Relaxed point defects in SnPO4F (C2/c)

Each is one defect in a periodic cell, named by the atoms that it adds and removes. Nearby atoms may have rearranged, and its site needn't be the most stable one. Unless it was free, the lattice is the bulk crystal's, which may come from another functional.

P in place of one F atom (F9O40P11Sn10, charge -2), loosely relaxed in r2SCAN:
70
Lattice="6.8033 3.9579 6.6676 7.1545 3.9579 -6.6312 -3.3138 7.9158 -6.6585" pbc="T T T"
Sn 5.51 11.889 -9.972
O 2.143 9.62 -8.937
F 4.64 11.059 -8.417
O 7.04 9.693 -7.887
O 0.046 9.625 -7.566
O 5.261 7.521 -7.419
Sn 0.095 7.877 -6.643
Sn 7.009 8.117 -6.576
Sn 3.759 11.927 -6.488
O 5.988 12.593 -6.304
O 5.55 4.608 -6.108
O 8.958 8.4 -6.023
O 0.216 6.053 -5.838
O 1.906 8.09 -5.774
O 4.036 9.194 -5.656
O 7.272 6.32 -5.632
P 6.44 13.318 -5.083
F 2.719 4.801 -5.008
P 6.268 5.362 -4.988
F -0.735 8.756 -4.999
P 9.671 9.215 -4.959
P 5.582 9.613 -5.046
F 9.673 12.629 -4.961
P 2.733 8.913 -4.807
O 1.929 10.178 -4.486
O -1.754 6.148 -4.287
O 8.602 10.052 -4.205
O 7.021 4.363 -4.118
O 5.222 6.103 -4.142
O -0.007 4.362 -4.023
O 10.409 8.296 -3.984
O 7.014 12.388 -3.996
O 3.207 8.215 -3.55
Sn 1.821 3.9 -3.342
Sn 8.79 11.859 -3.287
Sn 5.338 7.948 -3.227
O 0.299 7.561 -2.856
O 10.65 11.346 -2.772
O 3.635 3.384 -2.714
O 7.24 7.601 -2.615
O 3.627 11.32 -2.606
O 2.026 5.735 -2.544
O 8.961 5.794 -2.498
O 12.399 9.6 -2.281
P 0.969 6.613 -1.856
O 5.357 9.591 -1.935
P 7.951 6.619 -1.675
F 11.38 7.126 -1.684
P 11.357 10.534 -1.683
P 4.392 2.624 -1.618
F 0.868 3.245 -1.643
F 4.458 7.057 -1.566
F 7.828 11.055 -1.646
P 4.292 10.562 -1.458
O 6.915 5.748 -1.003
O 10.271 9.729 -0.945
O 1.66 7.439 -0.769
O 5.036 3.578 -0.674
O 3.215 9.769 -0.693
O 8.726 7.448 -0.645
O 4.976 11.571 -0.528
Sn 3.442 7.897 -0.002
Sn 10.519 7.99 0.02
O 5.254 8.258 0.737
O 3.532 6.182 1.005
O 10.858 6.417 1.189
P 6.028 9.183 1.657
F 5.879 5.125 1.863
O 8.568 6.16 2.245
Sn 5.153 3.96 3.27

P in place of one F atom (F9O40P11Sn10, charge -4), loosely relaxed in r2SCAN:
70
Lattice="6.8033 3.9579 6.6676 7.1545 3.9579 -6.6312 -3.3138 7.9158 -6.6585" pbc="T T T"
O 5.195 10.054 -10.775
Sn 5.413 11.841 -9.924
O 2.103 9.609 -9.037
P 4.756 6.603 -8.291
F 4.588 11.008 -8.226
O 7.228 9.661 -7.805
O 0.014 9.613 -7.593
O 5.438 7.397 -7.194
Sn 0.03 7.882 -6.593
Sn 3.59 11.816 -6.617
Sn 7.265 8.036 -6.42
O 5.425 12.379 -6.008
O 5.481 4.37 -5.899
O 1.841 8.296 -5.812
O 3.603 10.062 -5.66
O 0.088 6.142 -5.56
O 7.294 6.083 -5.639
O 9.337 10.378 -5.378
F 2.687 4.795 -4.99
F 9.719 12.767 -5.038
P 6.109 13.271 -4.96
P 6.204 5.306 -4.914
F -0.871 8.759 -4.943
P 2.596 9.212 -4.868
P -0.895 5.227 -4.835
P 6.595 9.628 -4.785
O 5.169 6.189 -4.23
O 1.555 10.142 -4.205
O 6.881 4.41 -3.853
O -0.114 4.413 -3.815
O 3.33 8.408 -3.826
O 6.712 12.502 -3.843
Sn 5.39 8.123 -3.409
Sn 1.782 3.96 -3.262
Sn 8.728 11.501 -3.337
O 0.178 7.468 -2.911
O 11.005 11.405 -2.716
O 3.623 3.459 -2.639
O 2.075 5.828 -2.633
O 7.172 7.355 -2.614
O 3.642 11.281 -2.611
O 8.937 5.624 -2.224
O 5.449 9.685 -1.989
P 0.993 6.651 -1.899
P 4.396 2.528 -1.676
F 4.455 7.316 -1.738
F 0.88 3.175 -1.616
P 7.874 6.545 -1.575
F 11.267 7.124 -1.65
P 4.327 10.536 -1.452
F 7.776 10.816 -1.273
O 1.709 7.667 -1.038
O 10.421 9.694 -0.971
O 6.827 5.688 -0.85
O 3.297 9.691 -0.725
O 5.087 3.43 -0.627
O 8.602 7.473 -0.603
O 4.917 11.576 -0.482
Sn 3.405 7.786 0.064
Sn 10.443 7.969 0.058
O 4.17 5.778 0.253
O 2.243 4.066 0.376
O 5.223 8.239 0.865
O 10.505 6.183 0.963
P 3.038 5.155 1.079
F 6.177 4.712 1.78
O 8.339 6.325 2.241
O 3.495 4.635 2.462
Sn 5.157 3.958 3.39
O 5.448 5.581 4.463

P in place of one F atom (F9O40P11Sn10, charge +3, atomic moments summing to 0.7 μB), loosely relaxed in r2SCAN:
70
Lattice="6.8033 3.9579 6.6676 7.1545 3.9579 -6.6312 -3.3138 7.9158 -6.6585" pbc="T T T"
Sn 5.485 11.906 -10.019
O 2.061 9.697 -9.093
P 4.748 6.649 -8.285
F 4.546 11.219 -8.277
P 7.815 10.621 -7.986
O 0.016 9.608 -7.613
O 5.542 7.692 -7.483
O 8.749 11.473 -7.184
O 6.605 10.229 -6.943
Sn 0.226 7.86 -6.673
Sn 7.368 7.541 -6.501
O 2.139 8.407 -6.144
O 3.998 10.149 -5.991
O 7.251 5.657 -5.826
O 5.37 12.043 -5.779
O 5.352 4.034 -5.621
O 0.373 6.155 -5.649
P 5.735 10.381 -5.614
P 2.87 9.243 -5.132
P -0.736 5.299 -5.007
F -0.611 8.701 -4.968
F 2.618 4.634 -4.911
P 6.174 5.088 -4.898
P 9.834 9.192 -4.939
F 9.748 12.695 -4.941
P 6.229 13.187 -4.924
O 1.939 10.223 -4.462
O 5.206 6.191 -4.4
O -1.786 6.191 -4.316
O 8.726 10.079 -4.318
O 3.701 8.427 -4.185
O 7.051 12.259 -4.063
O -0.084 4.361 -3.984
O 10.585 8.435 -3.846
O 6.878 4.434 -3.709
Sn 8.9 11.827 -3.288
Sn 1.665 3.876 -3.221
Sn 5.327 7.775 -3.214
O 7.268 7.428 -2.911
O 3.546 3.521 -2.654
O 3.812 11.349 -2.742
O 10.725 11.375 -2.654
O 0.06 7.378 -2.525
O 9.034 5.727 -2.36
O 5.533 9.561 -2.377
P 8.029 6.716 -1.779
P 4.308 2.597 -1.699
O 1.265 5.314 -1.728
F 4.28 6.994 -1.686
P 4.473 10.46 -1.681
F 7.943 11.026 -1.671
F 0.977 2.806 -1.62
F 11.495 7.172 -1.587
O 3.384 9.587 -1.038
O 6.957 5.981 -0.911
O 8.717 7.754 -0.916
O 4.995 3.526 -0.673
O 10.613 9.817 -0.689
O 5.191 11.313 -0.65
Sn 6.748 4.188 -0.174
Sn 10.452 7.965 0.034
Sn 3.497 7.917 0.056
O 5.361 8.402 0.611
O 10.313 6.035 0.698
O 2.068 4.192 0.753
O 3.67 6.126 0.912
F 6.113 4.795 1.621
O 8.476 6.051 2.449
Sn 5.267 3.973 3.378
O 5.411 5.72 4.328

P in place of one F atom (F9O40P11Sn10, charge +1, atomic moments summing to 0.8 μB), loosely relaxed in r2SCAN:
70
Lattice="6.8033 3.9579 6.6676 7.1545 3.9579 -6.6312 -3.3138 7.9158 -6.6585" pbc="T T T"
Sn 5.533 11.931 -10.023
O 2.2 9.772 -8.939
F 4.673 11.105 -8.421
P 4.597 6.697 -8.285
O 0.023 9.631 -7.651
O 7.101 9.864 -7.497
O 5.302 7.673 -7.324
Sn 0.268 7.901 -6.696
Sn 3.638 11.854 -6.678
Sn 7.143 8.05 -6.649
O 5.544 4.377 -6.148
O 2.068 8.484 -6.005
O 8.932 8.379 -5.853
O 5.549 12.107 -5.77
O 0.373 6.16 -5.716
O 7.035 6.369 -5.552
F -0.727 8.726 -5.097
O 4.028 9.672 -5.076
F 9.799 12.747 -5.079
F 2.672 4.749 -5.03
P 6.168 5.205 -5.028
P -0.702 5.314 -5.005
P 6.233 13.218 -4.985
P 9.665 9.286 -4.864
P 2.606 8.971 -4.675
P 5.529 9.415 -4.491
O -1.749 6.209 -4.353
O 4.992 5.749 -4.194
O 8.633 10.222 -4.214
O 7.029 4.328 -4.148
O 1.742 10.077 -4.114
O -0.027 4.438 -3.956
O 7.098 12.572 -3.907
O 10.351 8.396 -3.83
O 2.946 7.844 -3.736
Sn 1.809 3.945 -3.338
Sn 8.903 12.022 -3.322
Sn 4.953 7.427 -3.169
O 5.619 10.391 -3.19
O 3.641 3.477 -2.723
O 0.233 7.535 -2.723
O 10.713 11.498 -2.691
O 6.922 7.436 -2.601
O 8.866 5.814 -2.486
O 1.95 5.696 -2.358
O 3.508 11.453 -2.437
O 12.428 9.735 -2.282
P 4.609 10.577 -1.955
P 0.981 6.686 -1.703
P 7.866 6.659 -1.677
F 8.016 11.117 -1.672
P 4.363 2.67 -1.644
F 0.898 3.213 -1.612
F 11.343 7.119 -1.648
O 4.14 9.145 -1.613
F 4.388 6.584 -1.448
O 8.634 7.689 -0.857
O 6.997 5.789 -0.772
O 1.792 7.632 -0.797
O 10.367 9.838 -0.834
O 5.332 11.204 -0.808
O 4.949 3.628 -0.618
Sn 3.602 7.833 0.004
Sn 10.423 7.988 -0.03
O 5.394 8.354 0.655
O 10.455 6.163 0.784
O 3.592 6.15 1.061
F 6.011 4.761 1.78
O 8.463 6.166 2.348
Sn 5.067 4.027 3.371

P in place of one F atom (F9O40P11Sn10, charge -1, atomic moments summing to 0.9 μB), loosely relaxed in r2SCAN:
70
Lattice="6.8033 3.9579 6.6676 7.1545 3.9579 -6.6312 -3.3138 7.9158 -6.6585" pbc="T T T"
Sn 5.533 11.899 -9.991
O 2.146 9.634 -8.979
F 4.643 11.096 -8.382
O 7.041 9.695 -7.873
O 0.052 9.644 -7.585
O 5.244 7.487 -7.382
Sn 0.137 7.894 -6.652
Sn 7.023 8.088 -6.587
O 5.659 12.448 -6.093
O 5.52 4.503 -6.031
O 2.015 8.207 -5.924
O 0.257 6.099 -5.792
O 7.241 6.271 -5.666
O 4.096 9.517 -5.615
F 2.73 4.762 -4.996
P 6.25 5.336 -4.972
F -0.694 8.769 -5.003
P 9.698 9.215 -4.973
P 5.738 9.595 -5.006
F 9.665 12.64 -4.957
P 6.3 13.269 -4.991
P 2.765 9.005 -4.872
O 1.882 10.192 -4.484
O -1.757 6.168 -4.29
O 8.619 10.05 -4.228
O 7.022 4.386 -4.058
O 5.207 6.103 -4.146
O -0.002 4.392 -4.001
O 10.443 8.307 -3.991
O 6.974 12.363 -3.954
O 3.239 8.214 -3.678
Sn 1.819 3.949 -3.302
Sn 8.789 11.848 -3.302
Sn 5.32 7.935 -3.239
O 0.299 7.576 -2.824
O 3.659 3.432 -2.713
O 7.242 7.579 -2.657
O 10.642 11.357 -2.749
O 3.644 11.299 -2.622
O 2.044 5.77 -2.514
O 8.964 5.766 -2.427
O 12.428 9.636 -2.348
O 5.367 9.566 -1.945
P 0.97 6.627 -1.822
P 4.394 2.613 -1.655
P 7.933 6.632 -1.684
F 11.379 7.112 -1.671
P 11.364 10.522 -1.689
F 7.847 11.052 -1.653
F 0.875 3.246 -1.627
F 4.423 7.073 -1.584
P 4.318 10.552 -1.464
O 6.854 5.774 -1.022
O 10.301 9.664 -0.98
O 5.055 3.562 -0.68
O 1.651 7.46 -0.732
O 3.236 9.783 -0.682
O 8.671 7.445 -0.623
O 5.023 11.568 -0.558
Sn 6.969 4.039 0.01
Sn 3.458 7.915 0.011
Sn 10.494 7.948 0.026
O 1.83 4.427 0.606
O 5.286 8.287 0.731
O 3.57 6.183 0.998
O 10.699 6.255 1.057
P 6.047 9.21 1.667
F 6.03 4.927 1.774
O 8.517 6.172 2.371
Sn 5.16 3.945 3.3

P in place of one F atom (F9O40P11Sn10, charge -3, atomic moments summing to 0.6 μB), loosely relaxed in r2SCAN:
70
Lattice="6.8033 3.9579 6.6676 7.1545 3.9579 -6.6312 -3.3138 7.9158 -6.6585" pbc="T T T"
O 5.206 10.071 -10.797
Sn 5.427 11.851 -9.93
O 2.066 9.512 -9.057
P 4.698 6.634 -8.281
F 4.59 11.014 -8.241
O 7.221 9.665 -7.769
O 0.008 9.609 -7.583
O 5.429 7.469 -7.239
Sn 0.054 7.883 -6.573
Sn 7.285 8.001 -6.477
O 5.427 12.359 -6.018
O 5.483 4.38 -5.892
O 1.88 8.312 -5.819
O 7.292 6.097 -5.654
O 3.669 10.072 -5.667
O 0.105 6.119 -5.585
O 9.306 10.338 -5.364
F 2.698 4.795 -4.984
F 9.684 12.713 -4.976
P 6.108 13.268 -4.981
P 6.207 5.316 -4.915
F -0.84 8.769 -4.932
P 2.638 9.232 -4.881
P -0.888 5.227 -4.84
P 6.565 9.638 -4.81
O 5.179 6.218 -4.239
O 1.605 10.168 -4.225
O 6.894 4.436 -3.852
O 6.719 12.498 -3.863
O -0.11 4.425 -3.804
O 3.37 8.426 -3.834
Sn 5.372 8.101 -3.353
Sn 1.792 3.953 -3.287
Sn 8.679 11.491 -3.347
O 0.183 7.453 -2.894
O 3.629 3.416 -2.671
O 10.848 11.423 -2.672
O 2.074 5.8 -2.594
O 7.189 7.398 -2.63
O 3.627 11.304 -2.556
O 8.942 5.646 -2.248
O 5.437 9.687 -1.988
P 0.997 6.643 -1.879
P 4.389 2.485 -1.702
F 4.447 7.294 -1.708
F 0.89 3.157 -1.636
P 7.886 6.564 -1.591
F 11.28 7.148 -1.65
P 4.323 10.539 -1.416
F 7.809 10.864 -1.295
O 1.714 7.658 -1.017
O 6.829 5.706 -0.878
O 10.419 9.715 -0.907
O 5.123 3.391 -0.689
O 3.308 9.684 -0.679
O 8.607 7.487 -0.613
O 4.94 11.566 -0.455
Sn 6.901 3.919 0.018
Sn 3.398 7.775 0.097
Sn 10.449 7.968 0.06
O 4.15 5.753 0.266
O 2.222 4.036 0.398
O 10.505 6.174 0.942
O 5.218 8.218 0.886
P 3.025 5.127 1.096
F 6.177 4.707 1.764
O 8.337 6.315 2.224
O 3.483 4.61 2.476
Sn 5.165 3.98 3.396
O 5.395 5.658 4.41

P in place of one O atom (F10O39P11Sn10, charge +1), loosely relaxed in r2SCAN:
70
Lattice="6.8033 3.9579 6.6676 7.1545 3.9579 -6.6312 -3.3138 7.9158 -6.6585" pbc="T T T"
Sn 5.631 11.826 -9.963
O 2.106 9.609 -9.003
F 4.811 10.88 -8.082
O 7.11 9.677 -7.603
O 0.07 9.654 -7.518
O 5.308 7.483 -7.299
Sn 0.203 7.86 -6.65
Sn 7.149 7.943 -6.628
Sn 3.705 11.712 -6.627
O 5.452 12.425 -6.052
O 2.014 8.285 -5.873
O 5.421 4.409 -5.774
O 0.334 6.063 -5.788
O 7.199 6.197 -5.602
O 3.785 10.032 -5.587
F 2.681 4.704 -5.003
F -0.7 8.671 -5.025
F 6.214 8.846 -5.025
P 9.723 9.233 -4.983
F 9.75 12.661 -4.964
P 6.212 13.211 -4.974
P 6.032 5.499 -4.908
P 2.67 9.232 -4.881
O -1.743 6.131 -4.356
O 4.96 6.471 -4.414
O 8.658 10.115 -4.312
O 1.608 10.178 -4.306
O 0.008 4.394 -3.958
O 6.942 12.263 -4.035
O 10.438 8.409 -3.917
O 3.349 8.472 -3.747
Sn 1.826 3.931 -3.282
Sn 5.291 8.119 -3.333
Sn 8.79 11.842 -3.337
P 6.522 4.363 -3.112
O 7.209 7.571 -2.839
O 9.167 5.925 -2.701
O 0.298 7.47 -2.7
O 3.657 3.466 -2.618
O 10.626 11.412 -2.634
O 3.648 11.455 -2.649
O 2.048 5.703 -2.38
O 12.432 9.689 -2.345
O 5.5 9.803 -2.337
P 8.039 6.632 -1.987
O 6.946 5.412 -1.671
P 1.008 6.581 -1.673
F 4.545 7.166 -1.656
F 7.908 11.051 -1.655
P 4.396 2.582 -1.621
F 0.91 3.131 -1.627
F 11.431 7.153 -1.584
P 4.403 10.623 -1.619
P 11.379 10.55 -1.632
O 3.418 9.702 -0.889
O 10.344 9.658 -0.9
O 8.539 7.297 -0.716
O 1.711 7.489 -0.676
O 5.168 3.492 -0.642
O 5.121 11.527 -0.629
Sn 3.543 7.909 0.002
Sn 10.41 7.898 0.015
O 1.852 4.344 0.673
O 5.39 8.242 0.677
O 3.615 6.122 0.911
O 10.574 6.169 0.976
F 6.088 4.744 1.602
P 6.102 9.182 1.645
O 8.499 6.131 2.448
Sn 5.134 3.993 3.322

P in place of one O atom (F10O39P11Sn10, charge +3), loosely relaxed in r2SCAN:
70
Lattice="6.8033 3.9579 6.6676 7.1545 3.9579 -6.6312 -3.3138 7.9158 -6.6585" pbc="T T T"
Sn 5.394 11.76 -9.762
O 2.121 9.657 -9.079
F 4.502 10.961 -8.176
O 0.152 9.446 -7.551
O 7.019 9.931 -7.549
O 5.19 7.597 -7.325
Sn 0.569 7.706 -6.707
Sn 6.915 8.192 -6.604
O 5.441 12.393 -5.962
O 5.457 4.371 -5.919
O 0.242 6.022 -5.832
O 8.745 8.117 -5.811
O 2.208 8.243 -5.825
O 3.813 10.166 -5.585
F -1.073 8.91 -5.294
P 6.535 5.06 -5.145
O 6.277 6.598 -4.987
P 9.613 9.143 -5.028
F 9.739 12.617 -5.045
F 2.755 4.781 -4.893
F 6.192 9.133 -4.925
P 2.858 9.239 -4.853
P 6.175 13.224 -4.91
O -1.839 6.267 -4.417
O 8.645 10.109 -4.346
O 1.768 10.021 -4.111
O 10.411 8.328 -4.018
O -0.08 4.508 -3.908
O 3.664 8.351 -3.885
O 6.894 12.29 -3.93
O 6.88 4.413 -3.81
Sn 8.789 11.879 -3.423
Sn 1.767 3.97 -3.27
Sn 5.529 8.115 -3.296
O 0.18 7.471 -2.866
O 10.583 11.357 -2.68
O 7.247 7.55 -2.587
O 3.547 3.44 -2.487
O 3.61 11.53 -2.536
O 1.953 5.751 -2.372
O 8.902 5.682 -2.347
O 12.362 9.639 -2.232
O 5.49 9.856 -2.205
P 0.931 6.704 -1.755
F 4.55 7.194 -1.727
F 7.982 10.904 -1.749
P 4.415 2.559 -1.622
F 0.676 3.384 -1.635
P 7.873 6.553 -1.593
F 11.303 7.122 -1.593
P 4.314 10.593 -1.597
P 11.3 10.555 -1.605
O 6.774 5.679 -0.979
O 1.672 7.706 -0.885
O 3.395 9.727 -0.791
O 10.29 9.714 -0.798
O 5.119 3.39 -0.564
O 8.571 7.389 -0.534
O 5.045 11.602 -0.487
Sn 3.482 7.817 -0.064
P 1.132 1.247 0.091
Sn 6.908 3.996 0.108
Sn 10.395 7.909 0.081
O 3.404 5.945 0.659
O 5.257 8.234 0.764
O 10.559 6.191 1.084
F 5.965 4.776 1.742
P 5.977 9.209 1.677
O 8.439 6.161 2.49
Sn 5.049 3.955 3.379

P in place of one O atom (F10O39P11Sn10, charge +5), loosely relaxed in r2SCAN:
70
Lattice="6.8033 3.9579 6.6676 7.1545 3.9579 -6.6312 -3.3138 7.9158 -6.6585" pbc="T T T"
O 5.335 10.273 -10.89
Sn 5.824 11.89 -9.874
O 1.986 9.789 -9.42
O 3.801 7.709 -8.976
F 4.66 11.162 -8.346
O 0.012 9.661 -7.747
O 7.109 9.665 -7.631
O 5.041 7.019 -6.863
Sn 0.215 7.932 -6.585
Sn 3.79 11.902 -6.604
Sn 7.564 8.082 -6.54
O 5.295 4.557 -6.2
O 2.049 8.573 -6.173
O 7.187 6.208 -5.985
O 5.673 12.51 -5.979
P 5.689 5.968 -5.782
O 3.946 10.145 -5.723
O 0.404 6.266 -5.474
F 2.704 4.616 -5.082
P 2.84 9.281 -5.06
F 6.401 8.715 -5.004
F -0.669 8.82 -4.954
P 10.031 9.211 -4.981
P -0.753 5.401 -4.95
F 9.73 12.607 -4.854
P 6.24 13.091 -4.716
O 5.262 6.248 -4.37
O 8.826 9.92 -4.306
O 3.528 8.234 -4.199
O 1.891 10.132 -4.225
P 5.049 3.014 -4.023
O 10.644 8.279 -3.965
O -0.174 4.442 -3.9
O 6.974 12.095 -3.87
Sn 1.672 4.036 -3.402
Sn 5.3 8.033 -3.327
Sn 8.841 11.595 -3.296
O 3.854 3.579 -2.827
O 8.63 5.782 -2.72
O 0.444 7.636 -2.518
O 7.058 7.653 -2.454
O 5.35 9.824 -2.473
O 2.065 5.709 -2.408
O 3.701 11.699 -2.368
O 12.31 9.767 -2.328
F 1.007 3.226 -1.663
P 7.729 6.527 -1.711
F 11.355 6.985 -1.658
F 4.406 7.172 -1.694
P 4.388 2.645 -1.598
P 1.088 6.593 -1.606
P 11.194 10.463 -1.593
P 4.413 10.617 -1.553
F 7.89 11.084 -1.604
O 10.038 9.541 -1.194
O 6.718 5.586 -1.055
O 3.356 9.708 -0.894
O 5.227 3.402 -0.658
O 8.584 7.077 -0.548
O 1.796 7.304 -0.477
O 5.216 11.347 -0.48
Sn 10.308 7.856 -0.195
Sn 3.611 7.948 0.03
O 2.288 4.396 0.511
O 5.408 8.553 0.616
O 3.883 6.26 1.108
O 10.796 6.276 1.523
F 6.232 4.766 1.718
O 8.584 6.085 2.666
Sn 5.29 3.965 3.389

P in place of one O atom (F10O39P11Sn10, charge -1), loosely relaxed in r2SCAN:
70
Lattice="6.8033 3.9579 6.6676 7.1545 3.9579 -6.6312 -3.3138 7.9158 -6.6585" pbc="T T T"
Sn 5.427 11.899 -9.982
O 2.109 9.671 -9.047
P 4.562 6.596 -8.288
F 4.602 11.035 -8.272
O 0.036 9.674 -7.61
O 7.01 9.656 -7.527
O 5.273 7.479 -7.284
O 8.797 11.418 -7.26
Sn 0.204 7.911 -6.678
Sn 3.661 11.853 -6.657
Sn 7.185 7.905 -6.605
O 2.062 8.389 -6.07
O 5.494 12.288 -5.972
O 5.431 4.317 -5.89
O 0.376 6.125 -5.79
O 3.817 10.115 -5.693
P 7.922 5.977 -5.504
F 2.734 4.777 -4.993
P 2.761 9.235 -5.011
P 9.806 9.318 -5.034
F 9.724 12.734 -4.971
P 6.23 13.19 -4.99
F 6.154 8.782 -4.946
P 6.19 5.126 -4.812
F -0.356 8.518 -4.819
O -1.74 6.2 -4.363
O 1.737 10.118 -4.281
O 8.716 10.122 -4.288
O 5.127 6.063 -4.16
O -0.026 4.389 -4.074
O 3.452 8.316 -4.012
O 10.477 8.358 -4.047
O 6.957 12.315 -3.97
O 6.738 4.131 -3.735
Sn 1.813 3.989 -3.355
Sn 5.301 7.879 -3.343
Sn 8.813 11.875 -3.338
O 3.654 3.531 -2.666
O 3.675 11.477 -2.661
O 10.637 11.434 -2.637
O 0.069 7.513 -2.535
O 7.102 7.528 -2.54
O 1.875 5.772 -2.439
O 5.389 9.66 -2.42
O 8.864 5.714 -2.307
O 12.401 9.674 -2.347
F 0.871 3.198 -1.793
P 4.388 2.636 -1.674
F 4.347 7.127 -1.669
F 11.344 7.122 -1.67
P 4.395 10.554 -1.681
F 7.895 11.064 -1.685
P 0.862 6.597 -1.625
P 7.836 6.6 -1.59
O 3.321 9.716 -0.964
O 6.798 5.724 -0.871
O 10.317 9.661 -0.927
O 5.127 3.507 -0.66
O 5.177 11.387 -0.673
O 8.589 7.463 -0.581
Sn 10.445 7.902 0.021
Sn 3.481 7.968 -0.011
O 2.015 4.638 0.437
O 5.349 8.433 0.556
O 10.587 6.113 0.92
O 3.742 6.312 1.068
P 6.093 9.267 1.592
F 6.073 4.75 1.667
O 8.519 6.173 2.368
Sn 5.139 3.97 3.32

P in place of one O atom (F10O39P11Sn10, charge -3), loosely relaxed in r2SCAN:
70
Lattice="6.8033 3.9579 6.6676 7.1545 3.9579 -6.6312 -3.3138 7.9158 -6.6585" pbc="T T T"
Sn 5.365 11.974 -10.081
O 2.108 9.646 -9.047
F 4.523 10.974 -8.223
O 0.061 9.61 -7.618
O 7.052 9.594 -7.509
O 5.186 7.514 -7.324
Sn 0.29 7.858 -6.669
Sn 3.672 11.872 -6.683
Sn 7.167 7.809 -6.558
O 5.357 4.533 -6.09
O 2.189 8.404 -6.109
O 5.52 12.299 -6.004
O 0.431 6.048 -5.834
O 3.868 10.172 -5.645
P 7.905 5.898 -5.244
P 2.798 9.277 -5.014
P 9.826 9.286 -5.039
F 9.737 12.72 -5.024
P 6.261 13.186 -5.024
F 2.792 4.767 -4.928
F -0.086 8.56 -4.903
F 6.193 8.889 -4.897
P 5.993 5.129 -4.784
O -1.707 5.986 -4.423
O 4.985 6.259 -4.351
O 8.738 10.115 -4.317
O 1.753 10.174 -4.329
O 0.036 4.223 -4.206
O 10.492 8.368 -4.009
O 7.008 12.286 -4.041
O 3.443 8.41 -3.946
O 6.118 4.104 -3.7
Sn 5.324 7.93 -3.355
Sn 8.84 11.88 -3.38
Sn 1.808 3.95 -3.341
O 10.666 11.444 -2.743
O 3.625 3.505 -2.612
O 3.673 11.51 -2.593
O 0.106 7.509 -2.495
O 1.875 5.73 -2.449
O 7.063 7.579 -2.437
O 5.396 9.702 -2.414
O 12.407 9.7 -2.364
O 8.929 5.883 -2.023
F 0.883 3.119 -1.791
P 4.393 2.606 -1.66
F 4.319 7.104 -1.732
F 11.356 7.14 -1.673
P 11.339 10.573 -1.672
F 7.92 11.048 -1.728
P 0.866 6.565 -1.619
P 4.414 10.574 -1.639
P 7.81 6.686 -1.444
O 10.242 9.676 -1.061
O 3.35 9.716 -0.93
O 6.743 5.789 -0.764
O 5.119 3.466 -0.627
O 1.694 7.383 -0.599
O 5.218 11.387 -0.642
O 8.43 7.627 -0.378
Sn 3.531 7.927 -0.037
Sn 10.368 7.947 -0.02
O 5.445 8.329 0.4
O 2.055 4.556 0.464
O 10.589 6.153 0.898
O 3.77 6.271 1.056
P 6.134 9.153 1.511
F 6.107 4.76 1.689
O 8.566 6.119 2.401
Sn 5.158 3.982 3.329

P in place of one O atom (F10O39P11Sn10, charge +2, atomic moments summing to 0.6 μB), loosely relaxed in r2SCAN:
70
Lattice="6.8033 3.9579 6.6676 7.1545 3.9579 -6.6312 -3.3138 7.9158 -6.6585" pbc="T T T"
Sn 5.735 11.757 -9.924
O 2.185 9.648 -9.081
F 4.847 10.956 -8.089
O 7.141 9.686 -7.601
O 0.221 9.718 -7.476
O 5.313 7.453 -7.286
Sn 0.191 7.87 -6.658
Sn 7.151 7.939 -6.633
Sn 3.733 11.627 -6.53
O 5.447 12.403 -6.025
O 8.984 8.243 -5.911
O 5.329 4.408 -5.751
O 0.256 6.056 -5.812
O 1.972 8.191 -5.787
O 7.114 6.181 -5.554
O 3.758 9.92 -5.595
F 6.173 8.841 -5.051
F 2.62 4.699 -5.032
F -0.756 8.64 -5.026
P 9.707 9.213 -4.976
F 9.76 12.66 -4.973
P 6.203 13.214 -4.952
P 5.893 5.532 -4.93
P 2.621 9.181 -4.838
O 4.857 6.493 -4.383
O -1.776 6.122 -4.314
O 8.644 10.118 -4.331
O 1.57 10.18 -4.343
O 6.952 12.291 -4.009
O 0.028 4.461 -3.884
O 10.412 8.413 -3.881
O 3.3 8.492 -3.661
Sn 8.814 11.839 -3.357
Sn 1.843 3.927 -3.267
Sn 5.261 8.174 -3.336
P 6.624 4.476 -3.12
O 7.214 7.621 -2.927
O 9.101 5.878 -2.774
O 3.722 3.466 -2.687
O 0.402 7.456 -2.711
O 3.613 11.405 -2.667
O 10.645 11.411 -2.639
O 2.122 5.671 -2.324
O 12.437 9.668 -2.336
O 5.525 9.838 -2.337
P 8.014 6.675 -2.07
O 6.888 5.47 -1.79
P 4.482 2.607 -1.681
F 7.936 11.098 -1.651
F 0.946 3.117 -1.602
P 1.076 6.564 -1.65
F 11.389 7.12 -1.584
F 4.607 7.197 -1.636
P 11.381 10.536 -1.638
P 4.416 10.646 -1.618
O 10.33 9.652 -0.917
O 5.316 3.603 -0.829
O 8.507 7.28 -0.778
O 3.498 9.722 -0.816
O 1.747 7.497 -0.661
O 5.136 11.634 -0.707
Sn 3.571 7.896 0.025
Sn 10.343 7.888 -0.012
O 5.382 8.167 0.794
O 3.597 6.073 0.888
O 10.535 6.172 0.963
F 6.064 4.706 1.603
P 6.089 9.171 1.687
O 8.481 6.131 2.462
Sn 5.104 3.972 3.337
